Relaxed structures: Pna21 ZnCl2(100) on I4/mcm SrS2(100)

1 cell of ZnCl2(100) on 1 of SrS2(100), with [001] along [010]; the film is strained by +1.4% and +0.8% in the plane and −0.5% along its normal. The learned potential PET-MAD placed the film on the substrate, for up to three pairs of terminations. DFT then relaxed up to 6 Å on each side of the interface, with the rest of the substrate held and the rest of the film rigid, and the same atoms of each slab alone.

The interface (24 Cl, 24 S, 12 Sr and 12 Zn atoms), relaxed in r2SCAN+rVV10:
72
Lattice="6.1029 0 0 0 7.6353 0 0 0 50.4" pbc="T T F"
S 0.892 0 7.273
S 5.217 3.818 7.274
Sr 3.053 1.91 8.17
Sr 3.056 5.727 8.169
S 5.442 0 8.704
S 0.667 3.82 8.709
S 2.351 0.002 10.39
S 3.755 3.818 10.391
Sr 0.003 1.909 11.087
Sr 0 5.726 11.089
S 3.831 0.003 11.894
S 2.275 3.819 11.894
S 0.743 0 13.424
S 5.359 3.818 13.424
Sr 3.051 1.909 14.168
Sr 3.051 5.727 14.168
S 5.359 0 14.911
S 0.743 3.818 14.911
S 2.308 0 16.476
S 3.795 3.818 16.476
Sr 0 1.909 17.219
Sr 0 5.727 17.219
S 3.795 0 17.962
S 2.308 3.818 17.962
S 5.374 3.819 19.477
S 0.743 7.635 19.543
Sr 3.061 1.925 20.277
Sr 3.061 5.709 20.272
S 0.725 3.829 21.011
S 5.37 7.625 21.055
S 3.841 3.824 22.522
S 2.234 7.62 22.594
Sr 0.027 1.98 23.303
Sr 0.008 5.65 23.347
S 2.308 3.806 23.963
S 3.79 7.633 24.001
Cl 5.841 3.756 25.769
Cl 0.397 0.191 25.902
Zn 2.78 7.601 26.013
Zn 5.512 2.032 27.135
Cl 3.134 5.647 27.136
Cl 3.283 1.728 27.349
Cl 0.282 2.005 29.209
Zn 2.503 5.707 29.298
Cl 0.218 5.722 29.352
Cl 3.292 3.82 30.302
Zn 5.564 3.823 30.343
Cl 3.283 7.57 30.33
Zn 2.501 7.609 32.449
Cl 0.219 3.745 32.481
Cl 0.226 7.614 32.527
Cl 3.279 1.867 33.437
Zn 5.555 1.871 33.515
Cl 3.272 5.737 33.483
Cl 0.215 1.915 35.649
Zn 2.505 5.689 35.616
Cl 0.229 5.683 35.691
Cl 3.278 3.797 36.606
Cl 3.269 7.564 36.65
Zn 5.554 3.792 36.682
Cl 0.202 3.754 38.828
Zn 2.568 7.571 38.805
Cl 0.272 7.571 38.872
Cl 3.317 1.882 39.712
Zn 5.587 1.814 39.804
Cl 3.206 5.73 39.95
Cl 0.235 2.093 41.951
Zn 2.618 6.108 42.172
Cl 0.279 5.982 42.318
Zn 5.399 4.028 42.385
Cl 3.268 0.288 43.092
Cl 3.296 4.052 43.053

The slab of I4/mcm SrS2(100) alone (24 S and 12 Sr atoms), relaxed in r2SCAN+rVV10:
36
Lattice="6.1029 0 0 0 7.6353 0 0 0 30.24" pbc="T T F"
S 0.892 0 6.702
S 5.217 3.818 6.702
Sr 3.053 1.91 7.598
Sr 3.056 5.727 7.597
S 5.442 0 8.132
S 0.667 3.82 8.137
S 2.351 0.002 9.818
S 3.755 3.818 9.819
Sr 0.003 1.909 10.515
Sr 0 5.726 10.517
S 3.831 0.003 11.322
S 2.275 3.819 11.322
S 0.743 0 12.852
S 5.359 3.818 12.852
Sr 3.051 1.909 13.596
Sr 3.051 5.727 13.596
S 5.359 0 14.339
S 0.743 3.818 14.339
S 2.308 0 15.904
S 3.795 3.818 15.904
Sr 0 1.909 16.647
Sr 0 5.727 16.647
S 3.795 0 17.391
S 2.308 3.818 17.391
S 0.779 -0.001 18.918
S 5.323 3.817 18.918
Sr 3.051 1.908 19.732
Sr 3.051 5.726 19.732
S 5.408 -0.001 20.424
S 0.695 3.817 20.424
S 3.724 3.816 22.103
S 2.376 7.634 22.103
Sr 0 1.908 22.628
Sr 6.101 5.725 22.628
S 3.95 -0.001 23.524
S 2.152 3.817 23.526

The strained slab of Pna21 ZnCl2(100) alone (24 Cl and 12 Zn atoms), relaxed in r2SCAN+rVV10:
36
Lattice="6.1029 0 0 0 7.6353 0 0 0 30.24" pbc="T T F"
Cl 0.287 0.227 6.631
Cl 0.259 4.097 6.595
Zn 2.389 0.204 7.299
Cl 3.372 2.157 7.369
Zn 5.711 2.281 7.514
Cl 3.33 5.904 7.735
Cl 0.197 1.902 9.737
Zn 2.575 5.624 9.879
Cl 0.305 5.694 9.975
Cl 3.362 3.745 10.814
Zn 5.659 3.744 10.874
Cl 3.292 7.564 10.86
Cl 0.256 3.737 13.034
Zn 2.538 7.601 13.002
Cl 0.263 7.605 13.08
Cl 3.316 1.858 13.991
Cl 3.309 5.728 14.036
Zn 5.592 1.863 14.068
Cl 0.252 1.906 16.203
Cl 0.266 5.674 16.244
Zn 2.542 5.681 16.169
Cl 3.315 3.788 17.159
Zn 5.591 3.783 17.235
Cl 3.306 7.555 17.203
Cl 0.239 3.745 19.381
Cl 0.309 7.562 19.425
Zn 2.605 7.562 19.359
Cl 3.354 1.874 20.265
Zn 5.624 1.806 20.357
Cl 3.243 5.721 20.503
Cl 0.272 2.084 22.504
Zn 2.655 6.099 22.725
Zn 5.436 4.02 22.938
Cl 0.316 5.974 22.871
Cl 3.305 0.28 23.645
Cl 3.333 4.043 23.606
